Relaxed structures: Ta2NbMoS8

One point defect at a time was put into Ta2NbMoS8: S vacancy (next to 2 Nb and 1 Ta); S vacancy (next to 1 Nb and 2 Ta). The perfect cell has 24 atoms. Its lattice was held, and the atoms relaxed.

Ta2NbMoS8 (Pmm2), relaxed in rVV10:
{"group": "Pmm2", "cell": {"a": 3.331, "b": 12.31, "c": 5.784}, "sites": [["Mo", "1d", 0.5, 0.5, 0.1676], ["Nb", "1c", 0.5, 0, 0.5054], ["S", "2g", 0, 0.1301, 0.6668], ["S", "2g", 0, 0.3747, 0.0037], ["S", "2h", 0.5, 0.1274, 0.1662], ["S", "2h", 0.5, 0.3729, 0.4965], ["Ta", "1a", 0, 0, 0.9932], ["Ta", "1b", 0, 0.5, 0.6641]]}

Ta2NbMoS8 (Pmm2), relaxed in r2SCAN+rVV10:
{"group": "Pmm2", "cell": {"a": 3.293, "b": 12.304, "c": 5.719}, "sites": [["Mo", "1d", 0.5, 0.5, 0.1682], ["Nb", "1c", 0.5, 0, 0.5071], ["S", "2g", 0, 0.1289, 0.6666], ["S", "2g", 0, 0.3766, 0.0038], ["S", "2h", 0.5, 0.1253, 0.1666], ["S", "2h", 0.5, 0.3746, 0.4965], ["Ta", "1a", 0, 0, 0.9911], ["Ta", "1b", 0, 0.5, 0.6631]]}

A neutral S vacancy (next to 2 Nb and 1 Ta) in Ta2NbMoS8 (Pmm2), 24-atom cell, relaxed in r2SCAN+D3(BJ):
23
Lattice="-6.5782 0 0 3.2891 0 5.7115 0 12.2317 0" pbc="T T T"
Ta -3.289 12.198 0.016
S -3.289 1.585 1.889
Ta -3.289 6.104 1.912
Ta 0 6.105 1.913
S -3.289 10.619 1.903
S 0 11.072 1.896
S -1.643 4.565 2.866
S 1.643 4.565 2.866
S -1.644 7.646 2.865
S 1.644 7.646 2.865
Nb -4.789 12.228 2.959
Nb -1.789 12.228 2.959
Mo -1.646 6.106 4.742
Mo 1.646 6.106 4.742
S -1.641 1.572 4.829
S 1.641 1.572 4.829
S -1.631 10.583 4.755
S 1.631 10.583 4.755
Ta -3.289 12.147 5.513
S -3.289 4.591 5.682
S 0 4.59 5.684
S -3.289 7.622 5.682
S 0 7.621 5.685

A neutral S vacancy (next to 2 Nb and 1 Ta) in Ta2NbMoS8 (Pmm2), 24-atom cell, relaxed in rVV10:
23
Lattice="-6.6629 0 0 3.3314 0 5.784 0 12.3104 0" pbc="T T T"
Ta -3.331 12.274 0.019
S -3.331 1.612 1.912
Ta -3.331 6.143 1.934
Ta 0 6.143 1.934
S -3.331 10.669 1.929
S 0 11.15 1.923
S -1.664 4.58 2.903
S 1.664 4.58 2.903
S -1.665 7.708 2.902
S 1.665 7.708 2.902
Nb -4.844 12.307 2.993
Nb -1.819 12.307 2.993
Mo -1.667 6.144 4.805
Mo 1.667 6.144 4.805
S -1.651 10.638 4.816
S 1.651 10.638 4.816
S -1.658 1.595 4.888
S 1.658 1.595 4.888
Ta -3.331 12.229 5.582
S -3.331 4.603 5.755
S 0 4.604 5.757
S -3.331 7.687 5.756
S 0 7.684 5.758

A neutral S vacancy (next to 2 Nb and 1 Ta) in Ta2NbMoS8 (Pmm2), 24-atom cell, relaxed in r2SCAN+rVV10:
23
Lattice="-6.5857 0 0 3.2929 0 5.719 0 12.3035 0" pbc="T T T"
Ta -3.293 12.268 0.016
S -3.293 1.585 1.892
Ta -3.293 6.141 1.914
Ta 0 6.142 1.916
S -3.293 10.687 1.905
S 0 11.144 1.898
S -1.645 4.6 2.87
S 1.645 4.6 2.87
S -1.646 7.685 2.869
S 1.646 7.685 2.869
Nb -4.794 12.298 2.963
Nb -1.792 12.298 2.963
Mo -1.648 6.142 4.748
Mo 1.648 6.142 4.748
S -1.642 1.571 4.836
S 1.642 1.571 4.836
S -1.633 10.651 4.761
S 1.633 10.651 4.761
Ta -3.293 12.216 5.519
S -3.293 4.627 5.689
S 0 4.624 5.692
S -3.293 7.66 5.689
S 0 7.659 5.693

A neutral S vacancy (next to 1 Nb and 2 Ta) in Ta2NbMoS8 (Pmm2), 24-atom cell, relaxed in r2SCAN+D3(BJ):
23
Lattice="-6.5782 0 0 3.2891 0 5.7115 0 12.2317 0" pbc="T T T"
Ta -6.4 12.178 0.095
Ta -3.467 12.178 0.095
S -3.25 1.588 1.863
S -0.039 1.588 1.863
Ta -3.293 6.104 1.931
Ta 0.003 6.104 1.931
S -3.299 10.601 1.907
S 0.01 10.601 1.907
Nb -4.934 0.02 2.669
Nb -1.645 12.2 2.839
S -1.645 4.568 2.887
S 1.645 4.563 2.888
S -1.645 7.642 2.887
S 1.645 7.647 2.888
S -1.645 1.57 4.725
Mo -1.645 6.106 4.765
Mo 1.645 6.104 4.761
S -1.645 10.574 4.76
S 1.645 11.093 4.762
S -3.29 4.59 5.703
S 0.001 4.59 5.703
S -3.292 7.622 5.703
S 0.003 7.622 5.703

A neutral S vacancy (next to 1 Nb and 2 Ta) in Ta2NbMoS8 (Pmm2), 24-atom cell, relaxed in rVV10:
23
Lattice="-6.6629 0 0 3.3314 0 5.784 0 12.3104 0" pbc="T T T"
Ta -6.481 12.258 0.099
Ta -3.513 12.258 0.099
S -3.29 1.612 1.889
S -0.041 1.612 1.889
S -3.341 10.654 1.931
S 0.009 10.654 1.931
Ta -3.334 6.143 1.952
Ta 0.003 6.143 1.952
Nb -4.997 0.021 2.697
S -1.666 4.585 2.925
S 1.666 4.579 2.926
S -1.666 7.704 2.924
S 1.666 7.708 2.926
Nb -1.666 12.274 2.873
S -1.666 1.593 4.781
Mo -1.666 6.145 4.829
Mo 1.666 6.142 4.826
S -1.666 10.629 4.816
S 1.666 11.171 4.819
S -3.332 4.602 5.777
S 0 4.602 5.777
S -3.334 7.687 5.777
S 0.003 7.687 5.777

A neutral S vacancy (next to 1 Nb and 2 Ta) in Ta2NbMoS8 (Pmm2), 24-atom cell, relaxed in r2SCAN+rVV10:
23
Lattice="-6.5857 0 0 3.2929 0 5.719 0 12.3035 0" pbc="T T T"
Ta -6.407 12.248 0.096
Ta -3.472 12.248 0.096
S -3.254 1.588 1.866
S -0.039 1.588 1.866
Ta -3.296 6.141 1.934
Ta 0.004 6.141 1.934
S -3.302 10.669 1.909
S 0.009 10.669 1.909
Nb -4.939 0.018 2.672
Nb -1.646 12.27 2.843
S -1.646 4.603 2.891
S 1.646 4.598 2.891
S -1.646 7.68 2.89
S 1.646 7.685 2.891
S -1.646 1.57 4.732
Mo -1.646 6.142 4.771
Mo 1.646 6.141 4.767
S -1.646 10.643 4.767
S 1.646 11.166 4.769
S -3.294 4.625 5.71
S 0.001 4.625 5.71
S -3.295 7.66 5.711
S 0.003 7.66 5.711
